Relaxed structures from a DFT study of B substituting for Si at the metastable form of the coincidence interface of tetragonal MoSi2(110) with O-terminated α-quartz SiO2(0001)

They can include metastable forms and reference structures, such as a clean host or a free molecule. Learned potentials proposed many of the starting structures, and made any amorphous part.

A periodic cell (BMo47O84Si128), relaxed in r2SCAN with the first 48 atoms held:
260
Lattice="13.5521 0 0 6.7438 11.755 0 -0.3492 -0.0214 22.9423" pbc="T T T"
Si 16.511 5.204 0.283
Si 14.201 8.97 0.311
Si 11.928 5.315 0.405
Si 16.348 10.415 0.366
Si 7.39 2.471 0.475
Si 7.372 5.053 0.524
Si 7.349 10.39 0.49
Si 11.913 10.464 0.505
Si 9.685 6.475 0.552
Si 2.932 2.704 0.697
Mo 14.153 3.912 0.733
Mo 16.514 7.814 0.707
Mo 9.684 11.626 0.666
Mo 9.665 3.846 0.772
Si 14.214 6.468 0.814
Mo 7.365 7.794 0.77
Mo 11.899 7.837 0.845
Mo 18.674 11.575 0.752
Mo 14.141 11.664 0.805
Si 5.2 1.276 0.875
Si 9.543 1.252 0.949
Mo 5.162 3.832 0.851
Si 5.188 6.374 0.884
Si 9.77 9.127 0.893
Si 18.676 9.068 0.992
Si 13.552 1.611 1.136
Si 11.629 4.915 20.429
Si 16.412 6.561 20.674
Si 6.897 3.696 20.789
Si 12.889 10.057 20.752
Si 10.749 0.169 20.889
Si 2.037 1.526 20.91
O 11.441 3.391 20.943
Si 7.869 8.209 20.998
O 2.691 5.187 21.535
O 13.506 8.804 21.571
O 2.252 0.127 21.681
O 7.321 2.45 21.734
O 11.479 5.898 21.707
O 16.265 7.817 21.652
O 6.627 4.956 21.784
O 17.121 10.687 21.896
O 12.354 11.065 21.929
O 11.217 1.247 22.045
O 7.086 9.258 22.014
O 1.825 2.641 22.101
O 8.364 7.029 22.054
Si 11.406 2.902 22.54
Mo 1.792 1.881 2.922
Si 8.567 3.201 2.941
Si 10.799 4.499 2.888
Si 15.305 4.525 2.931
Si 15.348 7.142 2.95
Si 13.054 8.451 2.946
Si 8.546 11.036 2.925
Si 13.062 11.016 2.933
Si 17.544 11.03 2.922
Si 8.527 0.548 3.039
Si 4.022 0.56 2.981
Mo 6.282 1.885 3.047
Mo 10.829 1.868 3.019
Si 4.042 3.225 3.001
Si 13.044 3.302 2.958
Si 6.293 4.475 2.966
Mo 4.03 5.828 3.045
Mo 8.549 5.822 2.973
Mo 13.066 5.838 2.993
Si 6.305 7.112 3.008
Si 10.814 7.127 2.973
Si 8.507 8.407 2.967
Mo 6.29 9.726 3.048
Mo 15.319 9.725 3.045
Si 13.071 0.474 3.108
Si 17.528 8.415 3.05
Mo 10.78 9.741 3.052
Si 5.178 1.247 5.234
Si 9.71 1.258 5.235
Si 2.889 2.546 5.236
Si 11.934 2.553 5.244
Mo 9.686 3.856 5.243
Mo 14.195 3.851 5.224
Si 7.435 5.162 5.229
Si 11.935 5.167 5.24
Si 5.142 6.454 5.242
Si 9.653 6.451 5.212
Si 14.17 6.466 5.216
Si 9.671 9.082 5.234
Si 14.196 9.09 5.228
Si 16.424 10.376 5.245
Si 0.667 1.261 5.287
Si 7.425 2.55 5.258
Mo 5.157 3.85 5.272
Si 2.897 5.16 5.266
Mo 7.411 7.764 5.269
Mo 11.928 7.77 5.254
Mo 16.437 7.773 5.286
Si 5.16 9.079 5.259
Si 7.409 10.369 5.276
Si 11.92 10.379 5.261
Mo 9.648 11.705 5.25
Mo 14.177 11.689 5.272
Mo 18.693 11.688 5.276
Si 3.997 0.601 7.486
Si 8.566 0.611 7.483
Si 13.046 0.598 7.532
Mo 1.75 1.895 7.491
Mo 6.308 1.9 7.52
Mo 10.799 1.915 7.494
Si 8.572 3.212 7.549
Si 13.05 3.193 7.544
Si 6.28 4.501 7.52
Si 15.323 4.476 7.538
Mo 4.027 5.82 7.509
Mo 8.549 5.802 7.52
Mo 13.063 5.804 7.517
Si 6.287 7.109 7.54
Si 10.807 7.119 7.471
Si 15.314 7.129 7.494
Si 8.533 8.415 7.521
Si 13.084 8.441 7.518
Si 17.578 8.423 7.525
Mo 6.274 9.707 7.503
Mo 10.782 9.729 7.501
Si 8.52 11.044 7.541
Si 13.036 11.042 7.517
Si 17.578 11.057 7.529
Si 4.027 3.205 7.57
Si 10.804 4.482 7.557
Mo 15.289 9.727 7.564
Si 5.069 1.274 9.64
Mo 11.954 -0.001 9.696
Si 0.624 1.319 9.72
Mo 5.145 3.848 9.702
Si 2.94 5.177 9.734
Si 9.692 6.465 9.721
Si 14.223 6.498 9.715
Mo 7.447 7.731 9.739
Mo 12.005 7.799 9.711
Mo 16.422 7.824 9.738
Si 16.412 10.47 9.715
Mo 9.584 11.691 9.743
Mo 14.117 11.692 9.712
Si 9.769 1.297 9.765
Si 7.361 2.563 9.795
Mo 9.707 3.874 9.821
Mo 14.215 3.864 9.801
Si 7.446 5.123 9.768
Si 11.983 5.104 9.756
Si 5.101 6.435 9.804
Si 5.204 9.125 9.799
Si 9.7 9.068 9.778
Si 7.341 10.341 9.771
Si 11.846 10.41 9.762
Si 2.956 2.549 10.418
Mo 14.179 9.156 10.434
Mo 11.954 2.474 10.804
B 14.539 4.39 11.748
Si 6.751 0.454 11.938
O 3.744 2.97 11.932
O 9.884 3.709 11.958
Si 7.527 6.778 11.957
Si 16.649 8.63 11.961
Si 8.802 11.357 11.959
Si 12.216 7.674 12.052
O 5.386 1.008 12.632
O 12.38 2.003 12.647
O 0.69 0.068 12.707
O 15.473 9.551 12.704
O 8.562 5.857 12.816
O 14.828 4.852 12.93
O 6.153 6.725 12.876
O 17.935 8.79 12.95
O 13.408 7.077 12.992
O 9.388 10.235 12.958
O 11.098 8.141 13.117
O 7.731 0.221 13.219
Si 4.466 2.232 13.197
Si 9.276 4.438 13.252
Si 13.247 1.01 13.585
Si 5.409 7.837 13.784
Si 14.163 6.001 13.918
Si 10.274 9.286 13.892
Si 15.132 10.659 13.884
O 5.461 3.229 14.008
O 8.125 3.564 14.06
O 3.313 1.607 14.164
O 10.483 4.811 14.287
O 6.564 8.771 14.424
O 12.252 0.071 14.462
O 14.233 1.811 14.602
O 11.347 10.237 14.628
O 15.373 6.738 14.68
O 16.449 11.119 14.654
O 13.104 5.237 14.835
O 9.248 8.497 14.84
O 14.024 9.972 14.829
O 4.489 7.075 14.865
Si 6.776 3.419 14.964
Si 2.144 1.752 15.295
Si 11.601 5.011 15.425
Si 7.775 8.592 15.492
Si 17.761 11.595 15.474
Si 12.616 10.117 15.623
Si 16.653 6.928 15.675
O 6.56 4.761 15.85
O 6.855 2.141 15.978
O 2.353 3.153 16.054
O 2.241 0.492 16.322
O 10.703 1.213 16.273
O 11.704 3.688 16.342
O 11.252 6.341 16.281
O 7.533 7.212 16.253
O 7.767 9.873 16.45
O 12.431 8.768 16.465
O 18.071 10.394 16.52
O 12.622 11.46 16.499
O 3.246 5.605 16.561
O 16.437 8.266 16.561
Si 7.135 5.816 16.933
Si 6.458 1.073 17.137
Si 11.153 2.449 17.219
Si 2.574 4.279 17.184
Si 11.848 7.485 17.256
Si 8.415 11.075 17.297
Si 17.241 9.362 17.466
O 8.492 5.205 17.565
O 14.687 4.702 17.789
O 7.813 0.666 17.94
O 9.863 2.978 18.042
O 5.993 6.159 18.026
O 13.129 6.895 18.039
O 5.287 1.655 18.099
O 12.332 1.944 18.212
O 10.622 8.007 18.18
O 9.617 10.49 18.224
O 7.189 11.629 18.177
O 3.603 3.718 18.276
O 16.135 10.224 18.293
O 4.781 8.572 18.371
Si 9.242 4.328 18.689
Si 14.065 5.817 18.795
Si 15.229 11.388 18.991
Si 13.137 0.863 19.107
Si 4.441 2.619 19.101
Si 5.452 7.265 19.086
Si 10.236 9.276 19.115
O 10.467 5.193 19.323
O 15.289 6.591 19.496
O 8.127 3.958 19.786
O 13.112 5.035 19.824
O 11.607 9.723 19.828
O 14.031 10.726 19.834
O 18.799 11.726 19.948
O 9.471 0.495 19.966
O 3.352 1.807 19.99
O 5.517 3.383 20.019
O 4.333 6.562 19.989
O 6.756 7.71 19.951
O 0.655 1.602 20.065
O 9.128 8.821 20.212

A periodic cell (BMo47O84Si128), relaxed in r2SCAN with the first 48 atoms held:
260
Lattice="13.5521 0 0 6.7438 11.755 0 -0.3492 -0.0214 22.9423" pbc="T T T"
Si 16.511 5.204 0.283
Si 14.201 8.97 0.311
Si 11.928 5.315 0.405
Si 16.348 10.415 0.366
Si 7.39 2.471 0.475
Si 7.372 5.053 0.524
Si 7.349 10.39 0.49
Si 11.913 10.464 0.505
Si 9.685 6.475 0.552
Si 2.932 2.704 0.697
Mo 14.153 3.912 0.733
Mo 16.514 7.814 0.707
Mo 9.684 11.626 0.666
Mo 9.665 3.846 0.772
Si 14.214 6.468 0.814
Mo 7.365 7.794 0.77
Mo 11.899 7.837 0.845
Mo 18.674 11.575 0.752
Mo 14.141 11.664 0.805
Si 5.2 1.276 0.875
Si 9.543 1.252 0.949
Mo 5.162 3.832 0.851
Si 5.188 6.374 0.884
Si 9.77 9.127 0.893
Si 18.676 9.068 0.992
Si 13.552 1.611 1.136
Si 11.629 4.915 20.429
Si 16.412 6.561 20.674
Si 6.897 3.696 20.789
Si 12.889 10.057 20.752
Si 10.749 0.169 20.889
Si 2.037 1.526 20.91
O 11.441 3.391 20.943
Si 7.869 8.209 20.998
O 2.691 5.187 21.535
O 13.506 8.804 21.571
O 2.252 0.127 21.681
O 7.321 2.45 21.734
O 11.479 5.898 21.707
O 16.265 7.817 21.652
O 6.627 4.956 21.784
O 17.121 10.687 21.896
O 12.354 11.065 21.929
O 11.217 1.247 22.045
O 7.086 9.258 22.014
O 1.825 2.641 22.101
O 8.364 7.029 22.054
Si 11.406 2.902 22.54
Mo 1.794 1.879 2.92
Si 8.567 3.199 2.944
Si 10.799 4.497 2.888
Si 15.304 4.523 2.927
Si 15.346 7.141 2.946
Si 13.053 8.449 2.945
Si 8.547 11.033 2.927
Si 13.062 11.015 2.934
Si 17.543 11.029 2.919
Si 8.525 0.549 3.037
Si 4.023 0.558 2.978
Mo 6.283 1.884 3.046
Mo 10.829 1.867 3.018
Si 4.042 3.222 2.999
Si 13.043 3.301 2.957
Si 6.296 4.473 2.961
Mo 4.029 5.827 3.041
Mo 8.549 5.821 2.97
Mo 13.067 5.836 2.992
Si 6.306 7.11 3.006
Si 10.815 7.127 2.972
Si 8.509 8.406 2.965
Si 17.527 8.415 3.047
Mo 6.291 9.725 3.045
Mo 15.32 9.723 3.04
Si 13.067 0.469 3.1
Mo 10.78 9.741 3.051
Si 5.179 1.24 5.223
Si 9.711 1.258 5.232
Si 2.891 2.541 5.238
Si 11.934 2.554 5.25
Mo 14.197 3.843 5.227
Mo 9.689 3.854 5.239
Si 7.438 5.158 5.223
Si 11.935 5.165 5.24
Si 9.656 6.447 5.211
Si 5.144 6.453 5.234
Si 14.169 6.463 5.213
Si 5.159 9.077 5.25
Si 9.674 9.082 5.233
Si 14.193 9.088 5.224
Si 16.423 10.375 5.236
Si 0.667 1.255 5.251
Si 7.425 2.546 5.285
Mo 5.156 3.855 5.259
Si 2.895 5.16 5.253
Mo 7.414 7.763 5.263
Mo 11.928 7.769 5.251
Mo 16.437 7.772 5.279
Si 7.411 10.365 5.269
Si 11.92 10.378 5.264
Mo 9.648 11.707 5.255
Mo 14.181 11.681 5.266
Mo 18.695 11.687 5.274
Si 4.042 0.597 7.521
Si 8.562 0.615 7.483
Si 13.047 0.593 7.524
Mo 1.765 1.901 7.507
Mo 6.322 1.905 7.477
Mo 10.809 1.913 7.497
Si 4.068 3.191 7.516
Si 8.575 3.208 7.546
Si 6.284 4.496 7.516
Si 15.323 4.491 7.532
Mo 4.022 5.819 7.492
Mo 8.557 5.801 7.516
Mo 13.062 5.804 7.51
Si 6.292 7.104 7.524
Si 10.811 7.117 7.471
Si 15.307 7.13 7.488
Si 8.535 8.409 7.52
Si 13.081 8.449 7.515
Si 17.579 8.421 7.51
Mo 6.275 9.705 7.49
Mo 10.786 9.724 7.506
Si 8.521 11.034 7.521
Si 13.028 11.06 7.506
Si 17.575 11.055 7.518
Si 13.054 3.194 7.56
Si 10.808 4.48 7.567
Mo 15.284 9.727 7.562
Si 0.593 1.283 9.729
Si 2.975 2.445 9.69
Mo 5.15 3.86 9.667
Si 7.453 5.111 9.748
Si 2.961 5.204 9.746
Si 9.691 6.452 9.721
Si 14.214 6.48 9.714
Mo 7.437 7.715 9.736
Mo 12.003 7.804 9.709
Mo 16.424 7.824 9.723
Si 11.853 10.47 9.749
Si 16.425 10.451 9.701
Mo 9.555 11.653 9.721
Mo 14.147 11.699 9.726
Mo 18.689 11.736 9.685
Si 9.763 1.282 9.768
Si 7.319 2.531 9.753
Mo 14.272 3.844 9.805
Mo 9.709 3.862 9.836
Si 12.028 5.085 9.788
Si 5.123 6.437 9.756
Si 9.71 9.049 9.78
Si 5.206 9.116 9.784
Si 7.336 10.323 9.754
Mo 14.163 9.14 10.377
Si 5.133 1.26 10.473
Mo 11.936 2.466 10.803
B 7.492 0.11 11.745
Si 15.375 3.971 11.944
Si 16.653 8.633 11.947
Si 8.768 11.344 11.936
O 9.849 3.702 11.965
Si 7.489 6.777 11.967
Si 12.201 7.682 12.057
O 4.99 1.385 12.163
O 3.248 3.345 12.477
O 12.36 1.985 12.639
O 0.64 0.02 12.685
O 8.519 5.841 12.816
O 15.475 9.489 12.757
O 6.128 6.745 12.906
O 17.963 8.844 12.896
O 9.385 10.251 12.945
O 7.703 0.136 13.031
O 13.399 7.079 12.969
O 11.096 8.168 13.13
O 15.044 4.985 13.158
Si 4.281 2.344 13.251
Si 9.234 4.427 13.261
Si 13.228 0.986 13.571
Si 5.374 7.875 13.786
Si 10.258 9.312 13.895
Si 15.115 10.633 13.875
O 5.426 3.175 14.041
Si 14.16 6.06 13.964
O 8.088 3.55 14.069
O 3.35 1.485 14.278
O 10.435 4.803 14.3
O 12.232 0.075 14.475
O 14.252 1.796 14.547
O 6.522 8.799 14.455
O 16.401 11.199 14.619
O 11.313 10.267 14.651
O 13.056 5.26 14.806
O 15.215 6.936 14.825
O 4.383 7.145 14.825
O 9.217 8.536 14.837
O 13.985 10.063 14.843
Si 6.748 3.354 14.975
Si 2.118 1.662 15.329
Si 11.576 5.004 15.418
Si 7.746 8.543 15.495
Si 17.726 11.605 15.469
Si 12.575 10.121 15.647
Si 16.585 6.951 15.698
O 6.853 2.04 15.94
O 6.516 4.65 15.923
O 2.313 3.032 16.145
O 7.524 7.087 16.102
O 2.134 0.358 16.29
O 10.682 1.207 16.292
O 11.705 3.67 16.321
O 11.22 6.313 16.305
O 3.202 5.533 16.43
O 12.421 8.726 16.417
O 18.015 10.374 16.481
O 7.72 9.711 16.59
O 12.576 11.409 16.599
O 16.451 8.213 16.699
Si 7.112 5.774 16.92
Si 6.436 1.048 17.156
Si 11.152 2.45 17.22
Si 2.555 4.253 17.169
Si 11.838 7.468 17.25
Si 8.361 10.986 17.333
Si 17.248 9.372 17.51
O 8.472 5.213 17.586
O 14.682 4.711 17.779
O 7.799 0.676 17.961
O 9.868 2.99 18.043
O 5.977 6.216 17.986
O 13.121 6.896 18.041
O 5.273 1.688 18.087
O 12.335 1.939 18.207
O 10.621 8.012 18.174
O 7.151 11.584 18.199
O 3.607 3.767 18.281
O 16.148 10.253 18.322
O 9.604 10.486 18.252
O 4.821 8.643 18.422
Si 9.24 4.334 18.695
Si 14.062 5.819 18.792
Si 15.227 11.406 19.011
Si 13.13 0.856 19.111
Si 4.43 2.647 19.097
Si 5.455 7.291 19.086
Si 10.238 9.269 19.123
O 10.464 5.201 19.328
O 15.283 6.589 19.501
O 8.132 3.952 19.794
O 13.11 5.03 19.819
O 11.612 9.719 19.826
O 14.033 10.731 19.845
O 18.79 11.723 19.948
O 9.464 0.519 19.984
O 3.343 1.828 19.982
O 5.516 3.394 20.018
O 4.327 6.576 19.97
O 6.767 7.692 19.955
O 0.656 1.593 20.06
O 9.136 8.811 20.224

A periodic cell (BMo47O84Si128), relaxed in r2SCAN with the first 48 atoms held:
260
Lattice="13.5521 0 0 6.7438 11.755 0 -0.3492 -0.0214 22.9423" pbc="T T T"
Si 16.511 5.204 0.283
Si 14.201 8.97 0.311
Si 11.928 5.315 0.405
Si 16.348 10.415 0.366
Si 7.39 2.471 0.475
Si 7.372 5.053 0.524
Si 7.349 10.39 0.49
Si 11.913 10.464 0.505
Si 9.685 6.475 0.552
Si 2.932 2.704 0.697
Mo 14.153 3.912 0.733
Mo 16.514 7.814 0.707
Mo 9.684 11.626 0.666
Mo 9.665 3.846 0.772
Si 14.214 6.468 0.814
Mo 7.365 7.794 0.77
Mo 11.899 7.837 0.845
Mo 18.674 11.575 0.752
Mo 14.141 11.664 0.805
Si 5.2 1.276 0.875
Si 9.543 1.252 0.949
Mo 5.162 3.832 0.851
Si 5.188 6.374 0.884
Si 9.77 9.127 0.893
Si 18.676 9.068 0.992
Si 13.552 1.611 1.136
Si 11.629 4.915 20.429
Si 16.412 6.561 20.674
Si 6.897 3.696 20.789
Si 12.889 10.057 20.752
Si 10.749 0.169 20.889
Si 2.037 1.526 20.91
O 11.441 3.391 20.943
Si 7.869 8.209 20.998
O 2.691 5.187 21.535
O 13.506 8.804 21.571
O 2.252 0.127 21.681
O 7.321 2.45 21.734
O 11.479 5.898 21.707
O 16.265 7.817 21.652
O 6.627 4.956 21.784
O 17.121 10.687 21.896
O 12.354 11.065 21.929
O 11.217 1.247 22.045
O 7.086 9.258 22.014
O 1.825 2.641 22.101
O 8.364 7.029 22.054
Si 11.406 2.902 22.54
Mo 1.798 1.883 2.917
Si 8.575 3.204 2.944
Si 10.805 4.501 2.889
Si 15.308 4.528 2.928
Si 13.059 8.452 2.947
Si 8.55 11.034 2.921
Si 13.068 11.018 2.935
Si 17.546 11.032 2.92
Si 4.028 0.561 2.976
Si 8.531 0.551 3.041
Mo 6.288 1.89 3.043
Mo 10.833 1.871 3.02
Si 4.047 3.228 2.997
Si 13.048 3.306 2.959
Si 6.302 4.48 2.959
Mo 4.034 5.83 3.046
Mo 8.556 5.825 2.974
Mo 13.074 5.84 2.997
Si 6.31 7.113 3.007
Si 10.821 7.129 2.975
Si 15.35 7.145 2.951
Si 8.513 8.408 2.966
Mo 6.294 9.726 3.045
Mo 15.324 9.728 3.046
Si 13.07 0.47 3.099
Si 17.53 8.418 3.052
Mo 10.787 9.743 3.051
Si 5.192 1.249 5.221
Si 0.673 1.262 5.244
Si 9.72 1.263 5.238
Si 2.896 2.549 5.223
Mo 9.698 3.862 5.248
Mo 14.205 3.851 5.23
Si 7.448 5.168 5.227
Si 11.947 5.172 5.249
Si 5.151 6.463 5.242
Si 9.667 6.454 5.216
Si 14.181 6.472 5.224
Si 9.685 9.083 5.233
Si 14.204 9.097 5.234
Si 16.429 10.382 5.249
Mo 9.654 11.71 5.243
Si 7.439 2.556 5.259
Si 11.943 2.561 5.25
Mo 5.17 3.859 5.261
Si 2.902 5.172 5.26
Mo 7.423 7.769 5.266
Mo 11.94 7.772 5.259
Mo 16.446 7.778 5.289
Si 5.165 9.082 5.258
Si 7.417 10.369 5.265
Si 11.934 10.382 5.263
Mo 14.185 11.698 5.274
Mo 18.703 11.693 5.273
Si 4.04 0.585 7.46
Si 8.576 0.621 7.495
Si 13.059 0.6 7.509
Mo 1.778 1.909 7.489
Mo 6.317 1.906 7.51
Mo 10.818 1.921 7.5
Si 4.056 3.222 7.492
Si 6.298 4.51 7.514
Si 15.333 4.506 7.544
Mo 4.034 5.83 7.504
Mo 8.568 5.808 7.523
Mo 13.084 5.809 7.531
Si 6.302 7.118 7.535
Si 10.831 7.123 7.487
Si 15.333 7.15 7.522
Si 8.549 8.417 7.514
Si 13.094 8.446 7.523
Si 17.58 8.432 7.536
Mo 6.285 9.711 7.495
Mo 10.802 9.729 7.498
Si 8.53 11.034 7.515
Si 13.058 11.049 7.542
Si 17.586 11.061 7.521
Si 8.595 3.22 7.553
Si 13.068 3.205 7.567
Si 10.826 4.491 7.581
Mo 15.293 9.75 7.564
Mo 5.157 3.861 9.642
Mo 11.978 -0.008 9.674
Si 0.622 1.263 9.703
Si 5.115 1.27 9.671
Si 2.939 2.479 9.681
Si 9.717 6.472 9.729
Si 14.234 6.502 9.743
Mo 7.462 7.737 9.735
Mo 12.031 7.806 9.737
Si 16.434 10.499 9.718
Mo 9.597 11.676 9.682
Si 9.806 1.307 9.784
Si 7.372 2.583 9.784
Mo 14.307 3.836 9.822
Mo 9.727 3.883 9.844
Si 7.46 5.14 9.758
Si 12.049 5.088 9.819
Si 2.984 5.255 9.791
Si 5.111 6.48 9.789
Mo 16.406 7.888 9.762
Si 5.199 9.133 9.794
Si 9.731 9.06 9.768
Si 7.354 10.331 9.761
Si 11.892 10.386 9.776
Mo 14.131 11.731 9.753
Mo 14.317 9.136 10.523
Mo 12.022 2.447 10.788
Si 6.69 0.59 11.942
Si 15.5 3.909 11.937
Si 8.866 11.349 11.922
O 9.772 3.768 11.973
Si 7.418 6.809 11.965
B 16.47 8.807 12.031
Si 12.219 7.562 12.077
O 3.381 3.187 12.397
O 5.326 1.278 12.548
O 12.453 1.931 12.604
O 15.397 9.568 12.599
O 7.489 11.704 12.742
O 5.973 6.78 12.775
O 17.624 8.746 12.782
O 9.595 10.23 12.822
O 8.38 5.857 12.872
O 13.439 6.904 12.918
O 15.177 4.864 13.213
O 11.136 8.029 13.192
O 7.569 0.209 13.261
Si 9.16 4.461 13.275
Si 4.365 2.314 13.373
Si 13.276 0.922 13.571
Si 5.139 7.855 13.654
Si 15.053 10.641 13.838
Si 10.235 9.196 13.86
Si 14.174 5.903 13.954
O 8.042 3.534 14.067
O 5.369 3.285 14.174
O 3.368 1.46 14.324
O 10.352 4.83 14.327
O 12.213 0.042 14.429
O 6.281 8.767 14.384
O 14.258 1.734 14.586
O 8.996 8.472 14.58
O 16.387 11.108 14.589
O 13.021 5.078 14.702
O 4.234 7.063 14.719
O 13.953 9.901 14.755
O 11.231 10.078 14.772
O 15.101 6.809 14.917
Si 6.745 3.429 15.039
Si 2.129 1.691 15.363
Si 11.554 4.987 15.387
Si 7.584 8.606 15.361
Si 17.701 11.586 15.428
Si 12.595 10.059 15.642
Si 16.514 6.93 15.703
O 6.574 4.776 15.905
O 6.851 2.147 16.034
O 2.322 3.128 16.05
O 10.654 1.212 16.224
O 11.31 6.364 16.215
O 7.445 7.255 16.205
O 11.653 3.685 16.34
O 7.697 9.9 16.304
O 2.188 0.485 16.434
O 12.639 11.451 16.441
O 3.213 5.589 16.547
O 18.008 10.398 16.487
O 16.428 8.251 16.63
O 12.522 8.767 16.579
Si 7.14 5.865 16.947
Si 6.459 1.035 17.147
Si 11.117 2.428 17.2
Si 2.586 4.247 17.18
Si 11.895 7.446 17.265
Si 8.351 10.993 17.29
Si 17.24 9.367 17.484
O 8.514 5.284 17.579
O 14.716 4.622 17.849
O 7.823 0.628 17.929
O 9.835 2.978 18.031
O 5.997 6.182 18.043
O 13.149 6.802 18.032
O 5.294 1.576 18.138
O 12.308 1.883 18.17
O 3.664 3.681 18.222
O 10.665 7.937 18.205
O 9.559 10.357 18.168
O 7.138 11.512 18.209
O 16.155 10.22 18.34
O 4.812 8.609 18.376
Si 9.238 4.344 18.679
Si 14.087 5.76 18.818
Si 15.237 11.384 19.009
Si 13.129 0.826 19.093
Si 4.457 2.59 19.098
Si 5.452 7.289 19.092
Si 10.247 9.219 19.108
O 10.481 5.185 19.311
O 15.295 6.576 19.495
O 8.118 3.975 19.774
O 11.605 9.732 19.813
O 14.035 10.73 19.849
O 13.13 5.009 19.863
O 9.468 0.511 19.976
O 0.667 1.577 20.028
O 3.35 1.816 19.994
O 5.524 3.37 20.013
O 4.332 6.581 19.987
O 6.757 7.724 19.954
O 18.795 11.715 19.958
O 9.151 8.787 20.226
